Relaxed surfaces of GaMgAlO4 (Imma)

Miller indices refer to the conventional cell with roughly a = 5.7 Å, b = 5.8 Å, c = 8.1 Å. A slab's termination, or an adsorbate's site, needn't be the most stable one. Unless it was free, the lattice is the bulk crystal's, which may come from another functional.

A (110) slab (20 Al, 20 Ga, 20 Mg and 80 O atoms), relaxed in r2SCAN with the first 54 atoms held:
140
Lattice="8.1379 0 0 0 8.156 0 0 0 34.6636" pbc="T T F"
O 1.887 2.033 14.195
O 5.956 6.111 14.195
Mg 6.04 0 14.28
O 8.045 0.157 14.31
Al 8.075 2.039 14.28
O 8.105 3.921 14.25
Mg 1.971 4.078 14.28
O 3.976 4.235 14.31
Al 4.006 6.117 14.28
O 4.036 8 14.25
O 6.125 2.045 14.366
O 2.056 6.123 14.366
Ga 2.978 0.938 15.297
Ga 7.047 5.016 15.297
O 7.969 2.045 16.229
O 3.9 6.123 16.229
Mg 8.054 0 16.315
O 6.05 0.157 16.285
Al 6.019 2.039 16.315
O 5.989 3.921 16.344
Mg 3.985 4.078 16.315
O 1.981 4.235 16.285
Al 1.95 6.117 16.315
O 1.92 8 16.344
O 4.07 2.033 16.4
O 0.001 6.111 16.4
Ga 0.923 3.14 17.332
Ga 4.992 7.218 17.332
Mg 1.929 0 18.349
Al 3.964 2.039 18.349
O 5.914 2.033 18.263
O 3.994 3.921 18.319
Mg 5.998 4.078 18.349
O 1.845 6.111 18.263
Al 8.033 6.117 18.349
O 8.063 8 18.319
O 3.934 0.157 18.379
O 2.014 2.045 18.435
O 8.003 4.235 18.379
O 6.083 6.123 18.435
Ga 7.005 0.938 19.366
Ga 2.936 5.016 19.366
O 3.858 2.045 20.298
O 7.927 6.123 20.298
Mg 3.943 0 20.383
O 1.939 0.157 20.353
Al 1.908 2.039 20.383
O 1.878 3.921 20.413
Mg 8.012 4.078 20.383
O 6.008 4.235 20.353
Al 5.977 6.117 20.383
O 5.947 8 20.413
O 8.097 2.033 20.469
O 4.028 6.111 20.469
O 6.164 0.22 8.049
O 6.018 3.857 8.007
O 1.851 4.274 8.014
Ga 7.744 4.377 8.005
Mg 8.125 0.068 8.095
O 7.995 2.269 8.122
Mg 3.978 4.074 8.126
O 1.871 7.873 8.137
O 3.9 6.036 8.203
O 0.051 6.121 8.255
Al 6.015 1.981 8.364
O 4.228 2.15 8.384
Al 2.089 6.155 8.353
Ga 5.03 7.254 9.024
Ga 1.206 2.982 9.229
Mg 2.043 0 10.108
O 8.051 4.219 10.067
O 4.052 0.146 10.225
Al 4.064 2.029 10.191
O 6.021 2.08 10.229
O 4.003 3.951 10.192
Mg 5.97 4.127 10.22
O 1.869 6.097 10.214
Al 8.073 6.216 10.223
O 8.134 8.065 10.157
O 6.164 6.145 10.264
O 2.149 1.989 10.365
Ga 7.096 0.942 11.265
Ga 3.009 5.038 11.276
O 7.999 6.12 12.141
O 2.021 0.141 12.198
O 3.945 2.043 12.178
Mg 8.083 4.073 12.216
O 6.088 4.246 12.203
Al 6.052 6.13 12.235
Mg 4.03 8.152 12.222
O 0.055 2.041 12.342
Al 2.01 2.015 12.284
O 1.934 3.91 12.269
O 6.036 7.997 12.29
O 4.115 6.117 12.351
Ga 5.037 3.139 13.263
Ga 0.968 7.218 13.256
Ga 4.946 3.14 21.407
Ga 0.878 7.217 21.401
O 1.8 2.039 22.312
O 5.859 6.119 22.322
Al 8.001 2.052 22.428
O 8.016 3.919 22.374
Mg 1.884 4.073 22.441
Al 3.904 6.093 22.38
O 3.98 7.988 22.395
Mg 5.97 8.151 22.447
O 7.964 0.167 22.461
O 6.054 2.042 22.523
O 3.893 4.219 22.466
O 1.969 6.121 22.486
Ga 2.905 0.96 23.387
Ga 6.957 5.02 23.399
O 3.766 6.067 24.299
Mg 8.082 0.049 24.444
O 4.045 2.019 24.45
Al 5.979 2.138 24.44
O 7.888 2.067 24.4
O 1.862 4.224 24.438
O 8.032 6.158 24.434
O 5.918 3.987 24.506
Al 1.85 6.107 24.473
O 1.911 8.029 24.472
O 6.001 0.141 24.596
Mg 3.871 4.078 24.556
Ga 4.709 7.06 25.434
Ga 0.885 3.176 25.64
Al 3.825 2.077 26.311
Al 8.037 6.059 26.299
O 1.686 6.228 26.28
O 5.863 2.043 26.408
O 2.014 1.958 26.46
O 4.043 3.795 26.527
O 6.057 6.347 26.541
Mg 1.936 8.152 26.537
O 4.063 0.196 26.649
Mg 5.928 4.146 26.569
O 7.889 4.298 26.615
Ga 6.308 0.299 26.658
O 8.035 7.935 26.656
